Relaxed structures from a DFT study of Re on Al's site at the 1/2⟨110⟩ edge dislocation in Al (Fm-3m)

They can include metastable forms and reference structures, such as a clean host or a free molecule. Learned potentials proposed many of the starting structures, and made any amorphous part.

The defect in the perfect supercell (Al287Re), relaxed in PBEsol with the first 48 atoms held:
288
Lattice="22.7141 0 0 11.357 20.8642 0 0 0 9.8355" pbc="T T T"
Al 5.679 6.955 0
Al 8.518 6.955 0
Al 11.357 6.955 0
Al 14.196 6.955 0
Al 9.937 2.318 0.82
Al 18.455 9.273 0.82
Al 21.294 9.273 0.82
Al 24.134 9.273 0.82
Al 21.294 16.228 0.82
Al 8.518 4.637 1.639
Al 11.357 4.637 1.639
Al 19.875 11.591 1.639
Al 22.714 11.591 1.639
Al 9.937 0 2.459
Al 7.098 6.955 2.459
Al 9.937 6.955 2.459
Al 12.777 6.955 2.459
Al 21.294 13.91 2.459
Al 17.036 9.273 3.279
Al 19.875 9.273 3.279
Al 22.714 9.273 3.279
Al 25.553 9.273 3.279
Al 9.937 4.637 4.098
Al 21.294 11.591 4.098
Al 5.679 6.955 4.918
Al 8.518 6.955 4.918
Al 11.357 6.955 4.918
Al 14.196 6.955 4.918
Al 9.937 2.318 5.737
Al 18.455 9.273 5.737
Al 21.294 9.273 5.737
Al 24.134 9.273 5.737
Al 21.294 16.228 5.737
Al 8.518 4.637 6.557
Al 11.357 4.637 6.557
Al 19.875 11.591 6.557
Al 22.714 11.591 6.557
Al 9.937 0 7.377
Al 7.098 6.955 7.377
Al 9.937 6.955 7.377
Al 12.777 6.955 7.377
Al 21.294 13.91 7.377
Al 17.036 9.273 8.196
Al 19.875 9.273 8.196
Al 22.714 9.273 8.196
Al 25.553 9.273 8.196
Al 9.937 4.637 9.016
Al 21.294 11.591 9.016
Al 5.672 -0.002 0.001
Al 11.36 0.001 0.004
Al 14.201 0 0.007
Al 17.041 6.95 0.003
Al 19.881 6.95 0.003
Al 22.712 6.951 0.001
Al 25.55 6.951 -0.001
Al 19.871 20.861 0
Al 1.414 2.309 0.822
Al 4.255 2.311 0.82
Al 7.097 2.317 0.821
Al 12.777 2.318 0.822
Al 15.621 2.309 0.826
Al 18.463 2.311 0.823
Al 21.298 2.267 0.822
Al 7.098 9.273 0.822
Al 9.936 9.278 0.817
Al 12.772 9.272 0.821
Al 15.615 9.274 0.821
Al 26.973 9.274 0.82
Al 12.808 16.209 0.833
Al 15.618 16.23 0.822
Al 18.453 16.234 0.815
Al 24.137 16.235 0.821
Al 26.967 16.227 0.825
Al 29.781 16.205 0.834
Al 9.938 16.297 0.771
Al 2.833 4.628 1.64
Al 5.675 4.632 1.638
Al 14.2 4.631 1.639
Al 17.044 4.628 1.642
Al 19.884 4.626 1.642
Al 22.709 4.628 1.643
Al 8.519 11.596 1.631
Al 11.352 11.598 1.632
Al 14.191 11.593 1.639
Al 17.033 11.592 1.639
Al 25.556 11.592 1.639
Al 28.395 11.592 1.639
Al 11.318 18.549 1.574
Al 14.153 18.531 1.622
Al 17.024 18.546 1.638
Al 19.867 18.546 1.638
Al 22.719 18.547 1.641
Al 25.564 18.55 1.646
Al 28.431 18.535 1.628
Al 31.278 18.55 1.581
Al 9.935 13.914 2.447
Al 12.735 20.845 2.442
Al 15.585 20.847 2.442
Al 29.855 20.85 2.447
Al 27.002 20.852 2.449
Al 7.092 0 2.46
Al 12.782 0.003 2.464
Al 21.298 0.009 2.527
Al 18.46 6.949 2.463
Al 4.257 6.953 2.461
Al 15.618 6.953 2.461
Al 21.296 6.953 2.462
Al 24.131 6.95 2.461
Al 12.775 13.906 2.461
Al 15.615 13.905 2.457
Al 18.456 13.912 2.456
Al 24.133 13.913 2.458
Al 26.971 13.908 2.462
Al 29.809 13.905 2.463
Al 11.352 16.245 3.227
Al 31.234 16.244 3.231
Al 2.834 2.31 3.275
Al 5.673 2.312 3.278
Al 8.518 2.314 3.281
Al 11.356 2.316 3.279
Al 14.197 2.31 3.282
Al 17.042 2.31 3.279
Al 19.878 2.314 3.29
Al 22.715 2.317 3.29
Al 5.68 9.274 3.276
Al 8.518 9.277 3.276
Al 11.353 9.277 3.276
Al 14.193 9.273 3.278
Al 14.197 16.228 3.288
Al 17.03 16.23 3.276
Al 19.875 16.229 3.275
Al 22.712 16.227 3.278
Al 25.556 16.23 3.282
Al 28.391 16.226 3.296
Al 4.254 4.634 4.098
Al 7.094 4.63 4.098
Al 12.78 4.631 4.097
Al 15.622 4.634 4.098
Al 18.463 4.635 4.1
Al 21.296 4.627 4.104
Al 24.131 4.637 4.099
Al 7.101 11.591 4.098
Al 9.935 11.601 4.092
Al 12.769 11.593 4.097
Al 15.609 11.594 4.098
Al 18.451 11.597 4.099
Al 24.138 11.598 4.098
Al 26.977 11.594 4.099
Al 12.769 18.546 4.093
Al 15.61 18.544 4.094
Al 18.454 18.547 4.096
Al 21.294 18.546 4.098
Al 24.134 18.546 4.1
Al 26.978 18.549 4.103
Al 29.82 18.547 4.103
Al 32.651 18.546 4.098
Al 2.84 0.001 4.9
Al 5.675 -0.002 4.914
Al 8.519 0.001 4.918
Al 11.356 -0.001 4.921
Al 14.201 -0.002 4.92
Al 17.034 0 4.909
Al 17.039 6.955 4.919
Al 19.879 6.951 4.92
Al 22.714 6.952 4.92
Al 25.552 6.953 4.92
Al 8.517 13.911 4.907
Al 11.353 13.914 4.906
Al 14.189 13.918 4.918
Al 17.034 13.918 4.915
Al 19.876 13.912 4.918
Al 22.713 13.914 4.916
Al 25.558 13.916 4.918
Al 28.397 13.918 4.921
Al 11.355 20.848 4.966
Al 31.237 20.847 4.969
Al 1.422 2.323 5.733
Al 4.26 2.32 5.735
Al 7.099 2.315 5.738
Al 12.776 2.316 5.741
Al 15.616 2.322 5.739
Al 18.456 2.322 5.735
Al 21.297 2.314 5.75
Al 7.101 9.278 5.736
Al 9.936 9.274 5.734
Al 12.771 9.279 5.733
Al 15.614 9.275 5.736
Al 26.975 9.275 5.736
Al 9.934 16.219 5.669
Al 12.734 16.242 5.75
Al 15.587 16.24 5.747
Al 18.449 16.225 5.732
Al 24.139 16.228 5.737
Al 27.003 16.245 5.755
Al 29.853 16.247 5.755
Al 2.836 4.636 6.558
Al 5.676 4.636 6.558
Al 14.199 4.636 6.558
Al 17.04 4.635 6.558
Al 19.879 4.63 6.565
Al 22.713 4.632 6.565
Al 8.523 11.6 6.554
Al 11.347 11.602 6.554
Al 14.188 11.6 6.554
Al 17.031 11.597 6.558
Al 25.557 11.596 6.558
Al 28.399 11.6 6.557
Al 11.31 18.542 6.615
Al 17.024 18.543 6.55
Al 19.869 18.545 6.555
Al 22.721 18.546 6.559
Al 25.565 18.546 6.559
Al 31.271 18.543 6.622
Al 14.157 18.557 6.568
Al 28.436 18.561 6.574
Al 1.45 0.023 7.362
Al 4.264 0.001 7.371
Al 15.613 -0.001 7.375
Al 18.424 0.019 7.364
Al 4.258 6.954 7.377
Al 15.617 6.954 7.376
Al 18.459 6.956 7.376
Al 21.296 6.95 7.379
Al 24.134 6.955 7.374
Al 12.768 13.916 7.374
Al 15.61 13.919 7.37
Al 18.455 13.91 7.375
Al 24.134 13.911 7.376
Al 26.977 13.918 7.377
Al 29.818 13.919 7.375
Al 9.933 13.961 7.374
Al 32.65 20.795 7.425
Al 18.451 20.858 7.376
Al 24.135 20.858 7.381
Al 2.844 2.322 8.198
Al 5.676 2.313 8.199
Al 8.515 2.317 8.198
Al 11.357 2.316 8.199
Al 14.2 2.316 8.204
Al 17.029 2.321 8.199
Al 19.881 2.272 8.198
Al 22.71 2.273 8.2
Al 5.682 9.277 8.197
Al 8.52 9.277 8.196
Al 11.35 9.278 8.194
Al 14.191 9.278 8.193
Al 14.158 16.244 8.204
Al 17.03 16.228 8.189
Al 19.871 16.227 8.192
Al 22.717 16.231 8.197
Al 25.559 16.23 8.196
Al 28.431 16.247 8.207
Al 11.313 16.29 8.21
Al 31.274 16.295 8.211
Al 4.256 4.635 9.02
Al 7.097 4.637 9.016
Al 12.778 4.636 9.017
Al 15.618 4.636 9.021
Al 18.464 4.628 9.015
Al 21.296 4.599 9.022
Al 24.126 4.628 9.014
Al 7.105 11.6 9.018
Al 9.936 11.629 9.01
Al 12.767 11.6 9.017
Al 15.614 11.591 9.011
Al 18.454 11.592 9.015
Al 24.135 11.591 9.016
Al 26.975 11.593 9.012
Al 12.696 18.546 9.02
Al 15.608 18.546 9.013
Al 18.447 18.546 9.012
Al 21.294 18.546 9.016
Al 24.141 18.546 9.02
Al 26.981 18.546 9.018
Al 29.893 18.546 9.012
Re 32.652 18.546 9.016
Al 14.202 13.907 9.833
Al 17.031 13.912 9.828
Al 19.874 13.912 9.833
Al 22.716 13.911 9.833
Al 25.555 13.915 9.833
Al 28.387 13.906 9.834
Al 8.521 13.955 9.832
Al 11.35 13.956 9.834
Al 14.157 20.845 9.825
Al 28.431 20.848 9.827
Al 31.276 20.802 9.822
Al 34.028 20.797 9.821
